Relaxed surfaces of SbNBaCa2 (P63/mmc)

Miller indices refer to the conventional cell with roughly a = 7.1 Å, c = 17.8 Å. A slab's termination, or an adsorbate's site, needn't be the most stable one. Unless it was free, the lattice is the bulk crystal's, which may come from another functional.

A (10-10) slab (12 Ba, 24 Ca, 12 N and 12 Sb atoms), relaxed in r2SCAN:
60
Lattice="7.0981 0 0 0 17.8789 0 0 0 28.0609" pbc="T T F"
Ba 1.617 4.47 8.015
Ba 5.481 4.47 8.015
N 0 2.885 9.081
N 0 6.055 9.081
Sb 0 10.184 9.132
Sb 0 16.635 9.132
Ca 3.549 10.574 9.232
Ca 3.549 16.244 9.232
Ca 1.637 1.315 10.016
Ca 5.461 1.315 10.016
Ca 1.637 7.625 10.016
Ca 5.461 7.625 10.016
Ba 0 13.409 10.304
N 3.549 0.002 10.846
N 3.549 8.937 10.846
Sb 3.549 13.409 10.834
Sb 3.549 4.47 10.862
Ba 0 4.47 11.163
Ca 1.687 10.337 12.031
Ca 5.411 10.337 12.031
Ca 1.687 16.482 12.031
Ca 5.411 16.482 12.031
Ca 3.549 1.386 13.001
Ca 3.549 7.553 13.001
Sb 0 1.327 13.062
Sb 0 7.613 13.062
N 0 11.612 13.091
N 0 15.206 13.091
Ba 1.713 13.409 13.836
Ba 5.385 13.409 13.836
Ba 1.836 4.47 14.225
Ba 5.262 4.47 14.225
N 3.549 2.673 14.97
N 3.549 6.267 14.97
Sb 3.549 10.266 14.999
Sb 3.549 16.552 14.999
Ca 0 10.326 15.06
Ca 0 16.493 15.06
Ca 1.862 1.397 16.03
Ca 5.236 1.397 16.03
Ca 1.862 7.542 16.03
Ca 5.236 7.542 16.03
Ba 3.549 13.409 16.898
Sb 0 4.47 17.227
N 0 8.942 17.215
Sb 0 13.409 17.199
N 0 17.877 17.215
Ba 3.549 4.47 17.757
Ca 1.912 10.254 18.045
Ca 5.186 10.254 18.045
Ca 1.912 16.564 18.045
Ca 5.186 16.564 18.045
Ca 0 1.635 18.829
Ca 0 7.305 18.829
Sb 3.549 1.244 18.929
Sb 3.549 7.695 18.929
N 3.549 11.824 18.98
N 3.549 14.994 18.98
Ba 1.932 13.409 20.046
Ba 5.167 13.409 20.046

A (10-10) slab (24 Ba, 48 Ca, 24 N and 24 Sb atoms), relaxed in r2SCAN with the first 40 atoms held:
120
Lattice="14.1963 0 0 0 17.8789 0 0 0 27.0965" pbc="T T F"
N 3.549 2.731 12.032
N 10.647 2.731 12.032
N 3.549 6.209 12.032
N 10.647 6.209 12.032
Ca 0 10.31 12.018
Sb 3.549 10.256 12.032
Ca 7.098 10.31 12.018
Sb 10.647 10.256 12.032
Ca 0 16.508 12.018
Ca 7.098 16.508 12.018
Sb 3.549 16.562 12.032
Sb 10.647 16.562 12.032
Ca 1.786 1.371 13.049
Ca 5.312 1.371 13.049
Ca 8.884 1.371 13.049
Ca 12.41 1.371 13.049
Ca 1.786 7.569 13.049
Ca 5.312 7.569 13.049
Ca 8.884 7.569 13.049
Ca 12.41 7.569 13.049
Ba 3.549 4.47 14.047
Ba 10.647 4.47 14.047
N 0 0 14.081
N 7.098 0 14.081
Sb 0 4.47 14.081
Sb 7.098 4.47 14.081
N 0 8.939 14.081
N 7.098 8.939 14.081
Sb 0 13.409 14.081
Ba 3.549 13.409 14.114
Sb 7.098 13.409 14.081
Ba 10.647 13.409 14.114
Ca 1.786 10.31 15.112
Ca 5.312 10.31 15.112
Ca 8.884 10.31 15.112
Ca 12.41 10.31 15.112
Ca 1.786 16.508 15.112
Ca 5.312 16.508 15.112
Ca 8.884 16.508 15.112
Ca 12.41 16.508 15.112
Ba 7.11 3.787 7.45
Ba 14.188 3.767 7.445
Ba 7.151 13.392 7.661
Ba 14.143 13.393 7.661
Sb 3.549 13.846 7.728
Sb 10.647 14.01 7.822
Sb 10.65 4.163 7.911
Sb 3.549 4.322 7.96
N 10.647 9.052 8.418
Ca 1.623 10.169 8.971
Ca 5.474 10.17 8.975
Ca 1.742 16.492 8.994
Ca 5.358 16.494 8.992
Ca 8.852 16.521 9.033
Ca 12.444 16.523 9.032
Ca 8.914 10.053 9.111
Ca 12.379 10.055 9.112
Ca 10.649 7.153 9.395
N 0.034 11.677 9.732
N 7.064 11.677 9.733
N 0.009 15.163 9.915
N 7.088 15.164 9.914
Sb 0.018 1.32 10.043
Sb 7.082 1.322 10.039
Ca 3.549 1.614 9.959
Ca 10.647 1.654 9.959
Ca 3.549 7.385 10.006
N 3.547 9.749 9.984
N 3.551 17.213 10.05
N 10.648 17.28 10.086
Sb 0.082 7.602 10.165
Sb 7.015 7.601 10.164
Ba 1.773 13.373 10.741
Ba 5.326 13.378 10.742
Ba 8.845 13.384 10.784
Ba 12.45 13.387 10.785
Ba 1.772 4.489 10.939
Ba 5.325 4.488 10.94
Ba 8.891 4.552 10.965
Ba 12.404 4.551 10.965
Ca 0.001 1.48 15.974
Ca 7.097 1.479 15.974
Ca 0 7.465 15.975
Ca 7.098 7.465 15.974
Sb 3.549 1.317 16.183
Sb 10.647 1.321 16.19
Sb 3.549 7.627 16.177
Sb 10.647 7.624 16.197
N 3.549 11.676 16.19
N 3.549 15.142 16.195
N 10.647 15.151 16.209
N 10.647 11.708 16.276
Ba 1.716 13.41 17.205
Ba 5.382 13.411 17.205
Ba 8.817 13.405 17.212
Ba 12.477 13.406 17.212
Ba 1.703 4.471 17.56
Ba 5.394 4.471 17.56
Ba 8.802 4.471 17.557
Ba 12.492 4.471 17.557
Ca 3.549 10.307 17.949
Ca 3.549 16.514 17.95
Ca 10.647 16.523 17.95
Ca 10.647 10.299 17.974
N 0.001 2.569 18.123
N 7.096 2.569 18.123
N 0.002 6.371 18.122
N 7.096 6.371 18.122
Sb 0.014 10.277 18.061
Sb 7.084 10.277 18.061
Sb 0.005 16.544 18.055
Sb 7.093 16.544 18.055
Ca 1.631 1.305 18.986
Ca 5.465 1.305 18.986
Ca 8.725 1.305 18.986
Ca 12.568 1.305 18.986
Ca 1.634 7.634 18.986
Ca 5.465 7.635 18.987
Ca 8.724 7.634 18.989
Ca 12.57 7.635 18.989

A (10-11) slab (12 Ba, 24 Ca, 12 N and 12 Sb atoms), relaxed in r2SCAN with the first 19 atoms held:
60
Lattice="7.0981 0 0 3.5491 18.9062 0 0 0 26.5463" pbc="T T F"
N 3.549 10.37 11.266
N 7.098 16.907 11.347
N 7.098 4.539 11.428
Ca 5.312 15.276 11.877
Ca 8.884 15.276 11.877
N 3.549 13.659 12.397
Ca 3.549 8.422 12.749
Sb 7.098 8.366 12.744
Sb 3.549 2.228 12.801
Ba 7.098 2.239 12.769
Ca 1.763 5.494 12.833
Ca 5.335 5.494 12.833
Ba 5.295 11.687 12.785
Ba 8.902 11.687 12.785
Sb 3.549 17.486 13.713
Ca 7.098 17.533 13.743
N 3.549 6.455 14.254
Ca 3.549 14.283 14.765
Sb 7.098 14.33 14.795
Ca 7.098 0.2 8.138
Sb 3.55 0.514 8.216
Ca 7.097 16.238 9.072
Sb 3.55 16.307 9.318
Ba 3.548 12.978 9.69
Ba 1.803 3.182 9.758
Ba 5.297 3.182 9.759
Ca 1.849 9.57 9.919
Ca 5.25 9.575 9.916
Sb 7.098 12.736 9.9
Sb 3.547 6.558 10.003
Ca 7.097 6.476 10.125
N 7.097 1.306 10.21
N 7.096 8.648 10.665
Ca 5.36 18.547 10.845
Ca 8.838 18.546 10.844
Ca 3.548 4.521 15.629
Ca 1.847 7.55 15.655
Ca 5.247 7.552 15.66
Ba 7.098 10.836 15.749
Ba 1.81 1.137 15.79
Ba 5.285 1.134 15.788
Sb 7.097 4.605 15.783
Sb 3.55 10.506 15.778
N 7.098 18.123 16.325
Ca 5.275 16.484 16.571
Ca 8.915 16.48 16.573
N 3.549 14.854 17.01
N 7.101 8.453 17.158
N 3.548 2.559 17.31
Ca 5.32 13.425 17.808
Ca 8.883 13.421 17.814
N 7.099 11.708 18.099
Ca 7.097 6.603 18.284
Ca 1.848 3.501 18.377
Ca 5.249 3.5 18.375
Sb 3.548 6.385 18.5
Ba 5.382 9.891 18.737
Ba 8.823 9.88 18.724
Ba 3.548 0.07 18.848
Sb 7.097 0.894 18.827

A (11-26) slab (30 Ba, 60 Ca, 30 N and 30 Sb atoms), relaxed in r2SCAN:
150
Lattice="12.2943 0 0 0 27.8048 0 0 0 27.2477" pbc="T T F"
Ba 1.839 27.218 6.926
Ba 8.861 13.227 7.796
Ca 5.503 17.155 8.127
Ca 0.821 3.006 8.165
N 2.086 1.271 8.292
Ca 11.009 17.401 8.342
Ca 7.546 3.482 8.362
Ba 0.165 11.807 8.928
Ba 6.179 25.805 8.999
Sb 8.163 6.366 9.201
Sb 10.358 20.296 9.183
Ca 4.081 1.897 9.26
Sb 6.28 11.631 9.303
Ca 1.816 15.756 9.254
Ca 4.315 20.871 9.34
Sb 10.232 2.122 9.351
Ca 2.06 6.676 9.356
N 4.02 16.126 9.37
Sb 8.248 16.054 9.364
Sb 0.068 25.563 9.366
N 5.293 18.885 9.525
Ba 9.277 24.14 9.678
Ba 9.269 9.999 9.928
N 10.308 12.455 9.893
Ca 7.507 19.154 10.141
N 6.196 2.978 10.202
Ca 10.939 5.157 10.16
Ca 5.174 5.277 10.236
N 3.932 7.365 10.201
Ba 3.268 10.083 10.151
Ca 1.099 0.589 10.346
Ca 5.145 14.377 10.32
N 12.253 16.894 10.255
Ca 1.076 19.212 10.321
N 2.329 21.266 10.325
Ba 3.021 24.067 10.252
Ca 11.091 14.719 10.445
N 8.073 26.334 10.367
Ca 7.417 0.835 10.499
Sb 4.19 17.633 10.821
Ba 6.096 8.513 10.924
Ba 0.156 22.436 10.882
Sb 2.031 3.901 11.098
Ca 10.31 27.216 11.246
Sb 0.086 8.805 11.263
Ca 8.151 13.266 11.425
Sb 6.187 22.799 11.354
Ca 8.191 3.976 11.494
Sb 1.941 13.345 11.475
Ca 10.281 17.914 11.469
Sb 4.209 27.303 11.534
N 10.306 4.78 12.332
Ca 11.338 2.534 12.365
Ca 7.147 16.422 12.414
N 8.163 18.671 12.36
Ba 9.236 21.271 12.447
Ca 5.168 2.52 12.497
Ba 9.304 7.313 12.459
N 6.185 14.161 12.51
Ca 0.884 16.373 12.547
Ca 7.254 25.781 12.527
N 0.021 0.309 12.574
Ba 3.114 7.385 12.612
N 4.099 9.779 12.636
Ca 5.336 11.842 12.579
Ca 11.31 11.86 12.595
Ca 0.902 25.831 12.573
Ba 3.127 21.371 12.69
N 2.151 23.708 12.737
Ca 2.101 1.094 13.623
Ba 0.004 5.904 13.624
Sb 6.192 5.904 13.624
Sb 8.298 10.627 13.596
Ca 2.101 10.714 13.625
Ca 4.128 14.872 13.597
Sb 10.239 15.032 13.571
Sb 0.034 19.807 13.624
Ba 6.274 19.807 13.624
Sb 8.298 1.182 13.652
Sb 10.239 24.581 13.676
Ca 4.128 24.742 13.65
N 2.151 15.905 14.511
N 4.099 2.03 14.612
Ba 3.114 4.424 14.635
Ba 3.127 18.243 14.558
N 0.021 11.499 14.674
Ca 0.902 13.782 14.674
Ca 7.254 13.833 14.72
Ca 0.884 23.24 14.701
N 6.185 25.452 14.738
Ca 5.336 27.771 14.669
Ca 11.31 27.753 14.652
Ba 9.304 4.496 14.789
Ca 5.168 9.288 14.751
Ba 9.236 18.342 14.8
Ca 7.147 23.192 14.833
N 10.306 7.028 14.916
Ca 11.338 9.275 14.883
N 8.163 20.943 14.888
Sb 4.209 12.311 15.713
Ca 8.191 7.832 15.753
Ca 10.281 21.699 15.779
Sb 1.941 26.268 15.772
Ca 8.151 26.347 15.823
Sb 6.187 16.814 15.894
Sb 0.086 3.004 15.985
Ca 10.31 12.397 16.002
Sb 2.031 7.907 16.15
Ba 6.096 3.296 16.324
Ba 0.156 17.178 16.366
Sb 4.19 21.98 16.427
Ca 7.417 10.974 16.749
Ca 11.091 24.894 16.802
Ca 1.099 11.22 16.902
N 8.073 13.279 16.88
N 2.329 18.347 16.923
Ca 1.076 20.401 16.926
Ca 5.145 25.237 16.928
N 3.932 4.444 17.047
Ca 5.174 6.531 17.012
N 6.196 8.831 17.046
Ba 3.021 15.547 16.995
N 12.253 22.719 16.993
Ba 3.268 1.726 17.096
Ca 10.939 6.652 17.088
Ca 7.507 20.459 17.106
Ba 9.269 1.81 17.32
N 10.308 27.158 17.354
Ba 9.277 15.473 17.57
N 5.293 20.728 17.723
Sb 6.28 0.177 17.945
Ca 2.06 5.133 17.892
Sb 10.232 9.687 17.896
Sb 0.068 14.05 17.882
Ca 4.315 18.742 17.908
N 4.02 23.488 17.878
Sb 8.248 23.559 17.883
Sb 8.163 5.443 18.047
Ca 4.081 9.912 17.988
Ca 1.816 23.857 17.994
Sb 10.358 19.317 18.065
Ba 6.179 13.809 18.249
Ba 0.165 0.001 18.32
Ca 7.546 8.327 18.885
Ca 11.009 22.212 18.906
N 2.086 10.537 18.956
Ca 0.821 8.803 19.083
Ca 5.503 22.459 19.121
Ba 8.861 26.386 19.452
Ba 1.839 12.395 20.322

A (11-20) slab (18 Ba, 36 Ca, 18 N and 18 Sb atoms), relaxed in r2SCAN:
90
Lattice="12.2943 0 0 0 17.8789 0 0 0 26.4241" pbc="T T F"
Ba 3.377 4.47 7.759
Ba 8.917 13.409 7.759
Ca 1.103 1.226 8.282
Ca 1.103 7.713 8.282
Ca 11.191 10.166 8.282
Ca 11.191 16.653 8.282
N 2.209 2.778 9.293
N 2.209 6.162 9.293
N 10.086 11.717 9.293
N 10.086 15.101 9.293
Ba 0.033 4.47 9.532
Ba 12.261 13.409 9.532
Ca 4.446 1.375 9.734
Sb 10.478 1.378 9.713
Sb 6.086 4.47 9.697
Ca 4.446 7.564 9.734
Sb 10.478 7.562 9.713
Sb 1.817 10.317 9.713
Ca 7.848 10.315 9.734
Sb 6.208 13.409 9.697
Sb 1.817 16.501 9.713
Ca 7.848 16.504 9.734
N 6.147 0 10.141
N 6.147 8.939 10.141
Ba 3.086 4.47 11.315
Ba 9.184 4.47 11.304
Ba 3.11 13.409 11.304
Ba 9.209 13.409 11.315
Ca 7.311 1.412 11.427
Ca 7.311 7.527 11.427
Ca 4.983 10.352 11.427
Ca 4.983 16.467 11.427
Ca 1.083 1.316 11.539
Ca 1.083 7.624 11.539
Ca 11.212 10.255 11.539
Ca 11.212 16.563 11.539
N 0 0 13.212
Sb 3.926 1.365 13.212
Ca 10.281 1.509 13.212
N 8.296 2.766 13.212
Sb 0.034 4.47 13.212
Ba 6.252 4.47 13.212
N 8.296 6.173 13.212
Ca 10.281 7.43 13.212
Sb 3.926 7.575 13.212
N 0 8.939 13.212
Sb 8.368 10.304 13.212
Ca 2.014 10.449 13.212
N 3.998 11.706 13.212
Ba 6.042 13.409 13.212
Sb 12.26 13.409 13.212
N 3.998 15.113 13.212
Ca 2.014 16.37 13.212
Sb 8.368 16.514 13.212
Ca 1.083 1.316 14.885
Ca 1.083 7.624 14.885
Ca 11.212 10.255 14.885
Ca 11.212 16.563 14.885
Ca 7.311 1.412 14.997
Ca 7.311 7.527 14.997
Ca 4.983 10.352 14.997
Ca 4.983 16.467 14.997
Ba 3.086 4.47 15.109
Ba 9.184 4.47 15.121
Ba 3.11 13.409 15.121
Ba 9.209 13.409 15.109
N 6.147 0 16.283
N 6.147 8.939 16.283
Ca 4.446 1.375 16.69
Sb 10.478 1.378 16.711
Sb 6.086 4.47 16.727
Ca 4.446 7.564 16.69
Sb 10.478 7.562 16.711
Sb 1.817 10.317 16.711
Ca 7.848 10.315 16.69
Sb 6.208 13.409 16.727
Sb 1.817 16.501 16.711
Ca 7.848 16.504 16.69
Ba 0.033 4.47 16.892
Ba 12.261 13.409 16.892
N 2.209 2.778 17.131
N 2.209 6.162 17.131
N 10.086 11.717 17.131
N 10.086 15.101 17.131
Ca 1.103 1.226 18.142
Ca 1.103 7.713 18.142
Ca 11.191 10.166 18.142
Ca 11.191 16.653 18.142
Ba 3.377 4.47 18.665
Ba 8.917 13.409 18.665

A (11-23) slab (24 Ba, 48 Ca, 24 N and 24 Sb atoms), relaxed in r2SCAN with the first 57 atoms held:
120
Lattice="12.2943 0 0 6.1472 20.8091 0 0 0 29.4722" pbc="T T F"
Ba 6.181 0.209 12.449
Sb 12.294 0.209 12.449
Ca 8.21 7.042 12.388
Sb 14.343 6.996 12.36
Ba 15.385 10.628 12.424
Ca 7.178 17.441 12.398
Ca 13.326 17.453 12.378
Ca 7.178 3.773 12.52
Ca 13.326 3.785 12.5
Ba 9.237 10.598 12.474
Sb 8.196 14.23 12.538
Ca 14.357 14.184 12.51
N 10.245 8.211 13.084
N 12.294 15.361 13.211
N 8.196 1.702 13.339
Ca 5.116 6.128 13.923
Ca 11.263 6.14 13.903
Ca 10.232 16.539 13.913
Sb 16.392 16.492 13.885
Ba 15.351 20.124 13.949
Ca 10.232 2.871 14.035
Sb 6.147 9.705 13.974
Ba 12.261 9.705 13.974
Ca 5.116 13.282 14.025
Ca 11.263 13.27 14.045
Ba 9.204 20.095 13.999
Sb 4.098 2.918 14.062
N 8.196 17.708 14.609
N 12.294 4.049 14.736
N 10.245 11.199 14.863
Ca 2.062 5.226 15.437
Sb 8.196 5.18 15.41
Ca 7.178 15.637 15.427
Ca 13.326 15.625 15.447
Ca 7.178 1.969 15.55
Ba 3.09 8.782 15.523
Ba 9.237 8.812 15.474
Ba 6.181 19.202 15.498
Sb 12.294 19.202 15.498
Ca 1.031 1.957 15.569
Ca 8.21 12.368 15.559
Sb 14.343 12.414 15.587
N 4.098 6.395 16.133
N 6.147 13.545 16.261
N 8.196 20.696 16.388
Sb 10.245 14.677 16.934
Ca 5.116 4.324 16.952
Ca 11.263 4.313 16.972
Ba 6.114 7.889 17.023
Sb 12.294 7.889 17.023
Ca 16.379 14.723 16.962
Ba 9.204 18.309 16.998
Ba 15.351 18.279 17.048
Ca 4.085 1.055 17.084
Sb 10.245 1.102 17.112
Ca 5.116 11.454 17.094
Ca 11.263 11.466 17.074
Ba 3.33 2.641 7.758
Sb 4.13 6.203 8.219
N 1.813 0.602 8.71
Ca 14.788 8.809 9.139
Ba 12.316 2.127 9.285
Ba 15.086 12.59 9.384
Ca 7.425 19.299 9.398
Ca 6.968 5.268 9.52
Sb 6.184 2.189 9.586
Ca 13.62 5.569 9.594
Ca 13.092 18.964 9.559
Sb 14.363 16.014 9.693
Ca 8.048 15.968 9.781
N 4.058 10.048 10.197
N 2.002 3.455 10.301
N 6.301 17.215 10.278
N 13.451 7.654 10.557
Ba 6.027 11.51 10.658
Ba 3.067 1.022 10.786
Ba 9.152 1.233 10.875
Ca 5.014 7.857 10.85
Ca 11.291 7.96 10.95
Sb 10.215 18.1 10.869
Ca 16.388 18.245 10.855
Ca 4.099 4.482 10.992
Sb 10.234 4.82 10.999
Sb 12.239 11.787 11.077
Ca 11.486 14.961 11.067
Ca 4.967 15.171 11.059
N 14.332 19.511 11.4
N 6.208 5.874 11.682
N 4.129 13.053 11.683
N 6.097 2.221 17.809
N 14.336 15.861 17.798
N 4.117 9.389 18.097
Ca 0.999 0.145 18.37
Ca 13.478 13.744 18.42
Ca 6.967 13.953 18.41
Sb 1.997 3.238 18.516
Ca 8.19 3.595 18.467
Sb 6.17 17.351 18.54
Ca 7.264 0.214 18.601
Ba 3.155 6.876 18.602
Ca 14.346 10.67 18.611
Sb 8.232 10.824 18.618
Ba 9.215 7.093 18.686
Ba 12.383 17.375 18.833
N 10.303 4.647 19.202
N 12.155 11.683 19.194
N 14.365 18.865 19.304
Ca 10.441 12.974 19.723
Ca 11.003 2.653 19.835
Sb 4.109 12.91 19.771
Sb 6.116 5.846 19.883
Ca 5.359 9.975 19.922
Ca 5.338 2.77 19.961
Ca 11.009 9.638 20.074
Ba 15.604 16.278 20.122
Ba 12.294 6.044 20.191
Ca 15.871 20.001 20.348
N 10.475 7.508 20.765
Sb 8.31 1.839 21.241
Ba 8.989 5.465 21.71

A (11-22) slab (24 Ba, 48 Ca, 24 N and 24 Sb atoms), relaxed in r2SCAN with the first 54 atoms held:
120
Lattice="12.2943 0 0 0 19.2364 0 0 0 29.966" pbc="T T F"
Sb 2.049 5.603 12.17
Ca 8.21 5.654 12.19
Sb 4.098 15.222 12.17
Ca 10.232 15.272 12.19
N 10.245 6.918 12.692
N 8.196 16.536 12.692
Ca 7.178 2.447 12.839
Ca 1.031 2.455 12.817
Ca 5.116 12.074 12.817
Ca 11.263 12.065 12.839
Sb 6.147 8.534 13.334
Ba 12.261 8.534 13.334
Sb 0 18.152 13.334
Ba 6.181 18.152 13.334
Ca 11.263 5.003 13.829
Ca 7.178 14.621 13.829
Ca 5.116 4.995 13.85
Ca 1.031 14.613 13.85
N 8.196 0.532 13.975
N 10.245 10.15 13.975
Sb 4.098 1.847 14.497
Ca 10.232 1.796 14.477
Ca 8.21 11.415 14.477
Sb 2.049 11.465 14.497
N 0 3.07 14.983
Ba 3.09 7.869 15.01
Ba 9.237 7.89 14.956
N 6.147 12.688 14.983
Ba 3.057 17.487 15.01
Ba 9.204 17.508 14.956
Ca 2.062 4.344 15.489
Sb 8.196 4.294 15.469
Sb 10.245 13.912 15.469
Ca 4.085 13.962 15.489
N 4.098 5.608 15.991
N 2.049 15.227 15.991
Ca 1.031 1.137 16.137
Ca 7.178 1.146 16.116
Ca 5.116 10.756 16.137
Ca 11.263 10.764 16.116
Sb 0 7.225 16.632
Ba 6.114 7.225 16.632
Ba 0.033 16.843 16.632
Sb 6.147 16.843 16.632
Ca 5.116 3.694 17.127
Ca 11.263 3.685 17.149
Ca 1.031 13.312 17.127
Ca 7.178 13.303 17.149
N 4.098 8.841 17.274
N 2.049 18.459 17.274
Ca 4.085 0.487 17.776
Sb 10.245 0.537 17.796
Ca 2.062 10.105 17.776
Sb 8.196 10.155 17.796
Sb 4.162 4.285 8.216
Sb 1.985 13.903 8.216
Ba 3.391 0.997 8.308
Ba 2.756 10.615 8.308
Ca 2.498 6.887 8.654
Ca 3.65 16.505 8.654
N 4.046 8.281 9.509
N 2.101 17.899 9.509
Ca 7.007 3.499 9.637
Ca 11.434 13.117 9.637
Ca 1.27 3.816 9.716
Ca 4.877 13.435 9.716
Ba 0.155 0.21 9.831
Ba 5.993 9.828 9.831
Sb 6.231 0.465 10.128
Sb 12.21 10.083 10.128
N 1.169 6.056 10.299
N 4.978 15.675 10.299
N 2.045 1.805 10.615
Ca 5.046 6.265 10.551
Ca 11.277 6.416 10.629
N 4.102 11.423 10.615
Ca 1.101 15.883 10.551
Ca 7.165 16.034 10.629
Sb 10.294 3.236 11.143
Sb 8.148 12.855 11.143
Ca 4.118 2.976 11.238
Ca 2.029 12.594 11.238
Ba 2.98 9.083 11.57
Ba 9.229 9.375 11.644
Ba 3.167 18.701 11.57
Ba 9.213 18.993 11.644
N 6.213 4.393 11.677
N 12.228 14.011 11.677
N 6.101 1.77 18.295
Ba 3.07 6.392 18.33
N 0.046 11.388 18.295
Ba 3.078 16.01 18.33
Ba 9.26 6.736 18.612
Ba 9.182 16.354 18.612
Ca 8.121 3.244 18.708
Ca 10.32 12.862 18.708
Sb 1.975 2.871 18.836
Sb 4.172 12.489 18.836
Ca 5.142 9.374 19.191
Ca 1.005 18.992 19.191
Ca 11.099 9.569 19.392
Ca 7.343 19.188 19.392
N 10.223 4.327 19.464
N 8.218 13.945 19.464
Sb 6.068 5.709 19.77
Sb 0.079 15.327 19.77
Ba 0.007 5.804 20.216
Ba 6.14 15.422 20.216
Ca 10.808 2.34 20.316
Ca 5.231 2.617 20.324
Ca 7.633 11.958 20.316
Ca 0.916 12.235 20.324
N 10.524 7.492 20.753
N 7.917 17.111 20.753
Ba 8.821 5.3 21.742
Ba 9.621 14.918 21.742
Sb 8.035 1.977 21.814
Sb 10.406 11.595 21.814
Ca 10.834 8.693 22.527
Ca 7.607 18.311 22.527
